Relaxed structures: I4/mmm Ba4As2O(001) on Fm-3m CaS(100)

5 cells of Ba4As2O(001) on 8 of CaS(100), with [120] along [001]; the film is strained by −1.0% and −1.0% in the plane and +0.8% along its normal. The learned potential PET-MAD placed the film on the substrate, for up to three pairs of terminations. DFT then relaxed up to 6 Å on each side of the interface, with the rest of the substrate held and the rest of the film rigid, and the same atoms of each slab alone.

The interface (30 As, 60 Ba, 56 Ca, 15 O and 56 S atoms), relaxed in r2SCAN+rVV10:
217
Lattice="8.0386 8.0386 0 -8.0386 8.0386 0 0 0 57.6" pbc="T T F"
S -2.006 2.008 6.953
Ca -4.016 4.017 7.035
Ca 0.003 4.017 7.035
S -6.026 6.027 6.953
S -2.006 6.027 6.953
S 2.013 6.027 6.953
Ca -8.035 8.036 7.035
Ca -4.016 8.036 7.035
Ca 0.003 8.036 7.035
Ca 4.023 8.036 7.035
S -6.026 10.046 6.953
S -2.007 10.046 6.953
S 2.013 10.046 6.953
Ca -4.016 12.055 7.035
Ca 0.003 12.055 7.035
S -2.006 14.066 6.953
S 0.001 -0.001 9.828
Ca -2.007 2.009 9.793
S -4.019 4.019 9.828
S 0 4.019 9.828
S 4.02 4.019 9.828
Ca -6.027 6.028 9.793
Ca -2.007 6.028 9.793
Ca 2.012 6.028 9.793
S -4.019 8.038 9.828
S 0 8.038 9.828
S 4.02 8.038 9.828
Ca -6.027 10.047 9.793
Ca -2.007 10.047 9.793
Ca 2.012 10.047 9.793
S 0.001 12.057 9.828
Ca -2.007 14.067 9.793
Ca 0 0 12.651
S -2.01 2.01 12.651
S 2.01 2.01 12.651
Ca -4.019 4.019 12.651
Ca 0 4.019 12.651
Ca 4.019 4.019 12.651
S -6.029 6.029 12.651
S -2.01 6.029 12.651
S 2.01 6.029 12.651
S 6.029 6.029 12.651
Ca -4.019 8.039 12.651
Ca 0 8.039 12.651
Ca 4.019 8.039 12.651
S -2.01 10.048 12.651
S 2.01 10.048 12.651
Ca 0 12.058 12.651
S 0 0 15.493
Ca -2.01 2.01 15.493
Ca 2.01 2.01 15.493
S -4.019 4.019 15.493
S 0 4.019 15.493
S 4.019 4.019 15.493
Ca -6.029 6.029 15.493
Ca -2.01 6.029 15.493
Ca 2.01 6.029 15.493
Ca 6.029 6.029 15.493
S -4.019 8.039 15.493
S 0 8.039 15.493
S 4.019 8.039 15.493
Ca -2.01 10.048 15.493
Ca 2.01 10.048 15.493
S 0 12.058 15.493
Ca 0 0 18.335
S -2.01 2.01 18.335
S 2.01 2.01 18.335
Ca -4.019 4.019 18.335
Ca 0 4.019 18.335
Ca 4.019 4.019 18.335
S -6.029 6.029 18.335
S -2.01 6.029 18.335
S 2.01 6.029 18.335
S 6.029 6.029 18.335
Ca -4.019 8.039 18.335
Ca 0 8.039 18.335
Ca 4.019 8.039 18.335
S -2.01 10.048 18.335
S 2.01 10.048 18.335
Ca 0 12.058 18.335
Ca 2.053 6.01 21.111
S -0.016 7.991 21.082
S 4.02 8.092 21.089
Ca 1.949 10.073 21.134
S 0.003 0.039 21.247
Ca -1.981 2.044 21.204
S 0.041 4.012 21.165
Ca -2.051 5.982 21.197
Ca -6.056 6.068 21.233
Ca 6.05 6.089 21.178
S -4.013 7.998 21.245
Ca -5.989 10.004 21.219
Ca -2.032 9.999 21.189
S -3.975 12.049 21.158
S 3.97 12.049 21.193
S -0.045 12.079 21.174
Ca 0.028 7.873 23.75
Ca 3.938 8.183 23.765
Ca 0.18 4.076 23.936
S 2.144 6.069 23.877
S 1.822 10.001 23.936
Ca -3.914 12.097 23.919
S 5.979 6.17 24.021
S -1.969 9.94 24.046
Ca 3.843 11.971 24.007
Ca -0.135 12.07 23.958
S -2.054 2.117 24.076
S -1.959 5.874 24.059
S -5.909 10.08 24.086
S 1.917 14.044 24.107
Ca -0.04 0.17 24.324
Ca -3.911 7.869 24.373
Ba -1.913 3.986 27.022
Ba 4.885 6.965 27.012
Ba -0.422 9.314 26.959
Ba -5.325 10.393 27.184
Ba 1.49 13.758 27.222
As -0.224 0.691 27.638
As -3.583 7.408 27.617
As 1.294 5.464 27.698
As 2.992 10.663 27.691
As -1.799 12.129 27.75
O -0.279 8.927 29.537
O 4.59 7.234 29.603
Ba 2.139 8.044 29.627
O -1.878 4.042 29.662
Ba -1.075 6.515 29.79
Ba 5.319 9.65 29.931
O -5.117 10.488 29.91
Ba -2.676 9.727 30.034
O 1.368 13.692 29.996
Ba 0.48 3.259 30.131
Ba -4.225 4.891 30.116
Ba 3.688 4.875 30.051
Ba 0.623 11.258 30.124
Ba -1.062 14.464 30.132
Ba -5.899 8.082 30.163
As -0.26 0.84 32.473
As 1.348 5.663 32.473
As -3.475 7.271 32.473
As 2.955 10.486 32.473
As -1.868 12.094 32.473
Ba -1.869 4.056 33.148
Ba 4.562 7.271 33.148
Ba -0.261 8.879 33.148
Ba -5.085 10.486 33.148
Ba 1.346 13.702 33.148
Ba -0.263 0.84 35.747
Ba 1.345 5.663 35.747
Ba -3.478 7.271 35.747
Ba 2.953 10.486 35.747
Ba -1.87 12.094 35.747
As -1.87 4.053 36.424
As 4.561 7.268 36.424
As -0.263 8.876 36.424
As -5.086 10.484 36.424
As 1.345 13.699 36.424
O -0.262 0.84 38.79
Ba 0.542 3.251 38.791
Ba -4.282 4.859 38.791
Ba 3.757 4.859 38.792
O 1.345 5.663 38.79
Ba -1.066 6.466 38.792
O -3.478 7.271 38.79
Ba -5.889 8.074 38.792
Ba 2.149 8.075 38.791
Ba -2.674 9.682 38.791
Ba 5.364 9.682 38.792
O 2.953 10.486 38.79
Ba 0.541 11.29 38.792
O -1.87 12.094 38.79
Ba -1.066 14.505 38.791
As -1.868 4.055 41.158
As 4.563 7.271 41.158
As -0.26 8.878 41.158
As -5.083 10.486 41.158
As 1.348 13.701 41.158
Ba -0.261 0.84 41.834
Ba 1.346 5.663 41.834
Ba -3.477 7.271 41.834
Ba 2.954 10.486 41.834
Ba -1.869 12.094 41.834
Ba -1.87 4.055 44.433
Ba 4.561 7.271 44.433
Ba -0.263 8.879 44.433
Ba -5.086 10.486 44.433
Ba 1.345 13.702 44.433
As -0.263 0.838 45.109
As 1.345 5.661 45.109
As -3.478 7.268 45.109
As 2.953 10.484 45.109
As -1.87 12.092 45.109
Ba 0.541 3.254 47.63
Ba -4.282 4.861 47.63
Ba 3.755 4.863 47.625
Ba -1.068 6.471 47.625
Ba -5.891 8.079 47.625
Ba 2.149 8.077 47.63
Ba -2.675 9.685 47.63
Ba 5.363 9.686 47.625
Ba 0.54 11.294 47.625
Ba -1.067 14.508 47.63
O -1.865 4.06 48.069
O 4.565 7.275 48.069
O -0.258 8.883 48.069
O -5.081 10.491 48.069
O 1.35 13.706 48.069
As -0.26 0.838 49.887
As 1.347 5.662 49.887
As -3.476 7.269 49.887
As 2.955 10.485 49.887
As -1.868 12.092 49.887
Ba -1.867 4.069 50.634
Ba 4.564 7.285 50.634
Ba -0.259 8.892 50.634
Ba -5.082 10.5 50.634
Ba 1.349 13.716 50.634

The strained slab of I4/mmm Ba4As2O(001) alone (30 As, 60 Ba and 15 O atoms), relaxed in r2SCAN+rVV10:
105
Lattice="8.0386 8.0386 0 -8.0386 8.0386 0 0 0 38.4" pbc="T T F"
Ba -1.872 4.054 7.411
Ba 4.559 7.27 7.411
Ba -0.264 8.877 7.411
Ba -5.087 10.485 7.411
Ba 1.343 13.7 7.411
As -0.267 0.829 8.105
As 1.341 5.652 8.105
As -3.482 7.26 8.105
As 2.948 10.475 8.105
As -1.875 12.083 8.105
O -1.873 4.048 9.962
O 4.557 7.263 9.962
O -0.266 8.871 9.962
O -5.089 10.479 9.962
O 1.342 13.694 9.962
Ba 0.536 3.242 10.367
Ba -4.287 4.85 10.367
Ba 3.75 4.852 10.37
Ba -1.073 6.46 10.37
Ba -5.896 8.068 10.37
Ba 2.143 8.065 10.367
Ba -2.68 9.673 10.367
Ba 5.358 9.675 10.37
Ba 0.535 11.283 10.37
Ba -1.072 14.496 10.367
As -0.268 0.828 12.879
As 1.34 5.651 12.879
As -3.483 7.259 12.879
As 2.948 10.474 12.879
As -1.875 12.082 12.879
Ba -1.877 4.044 13.555
Ba 4.554 7.259 13.555
Ba -0.269 8.867 13.555
Ba -5.092 10.475 13.555
Ba 1.339 13.69 13.555
Ba -0.27 0.828 16.154
Ba 1.338 5.651 16.154
Ba -3.486 7.259 16.154
Ba 2.945 10.475 16.154
Ba -1.878 12.082 16.154
As -1.878 4.041 16.831
As 4.553 7.257 16.831
As -0.27 8.864 16.831
As -5.093 10.472 16.831
As 1.338 13.688 16.831
O -0.27 0.828 19.197
Ba 0.534 3.24 19.198
Ba -4.289 4.847 19.198
Ba 3.749 4.847 19.199
O 1.338 5.651 19.197
Ba -1.074 6.455 19.199
O -3.485 7.259 19.197
Ba -5.897 8.062 19.199
Ba 2.142 8.063 19.198
Ba -2.681 9.671 19.198
Ba 5.357 9.67 19.199
O 2.946 10.475 19.197
Ba 0.534 11.278 19.199
O -1.878 12.082 19.197
Ba -1.074 14.494 19.198
As -1.875 4.043 21.565
As 4.556 7.259 21.565
As -0.268 8.867 21.565
As -5.091 10.474 21.565
As 1.34 13.69 21.565
Ba -0.269 0.828 22.241
Ba 1.339 5.652 22.241
Ba -3.485 7.259 22.241
Ba 2.946 10.475 22.241
Ba -1.877 12.082 22.241
Ba -1.878 4.044 24.84
Ba 4.553 7.259 24.84
Ba -0.27 8.867 24.84
Ba -5.093 10.475 24.84
Ba 1.338 13.69 24.84
As -0.27 0.826 25.516
As 1.338 5.649 25.516
As -3.486 7.257 25.516
As 2.945 10.472 25.516
As -1.878 12.08 25.516
Ba 0.533 3.242 28.037
Ba -4.29 4.85 28.037
Ba 3.748 4.851 28.032
Ba -1.076 6.459 28.032
Ba -5.899 8.067 28.032
Ba 2.141 8.065 28.037
Ba -2.682 9.673 28.037
Ba 5.355 9.675 28.032
Ba 0.532 11.282 28.032
Ba -1.074 14.496 28.037
O -1.873 4.048 28.476
O 4.558 7.264 28.476
O -0.265 8.871 28.476
O -5.088 10.479 28.476
O 1.342 13.695 28.476
As -0.268 0.827 30.294
As 1.34 5.65 30.294
As -3.483 7.258 30.294
As 2.947 10.473 30.294
As -1.876 12.081 30.294
Ba -1.874 4.058 31.041
Ba 4.556 7.273 31.041
Ba -0.267 8.881 31.041
Ba -5.09 10.488 31.041
Ba 1.341 13.704 31.041
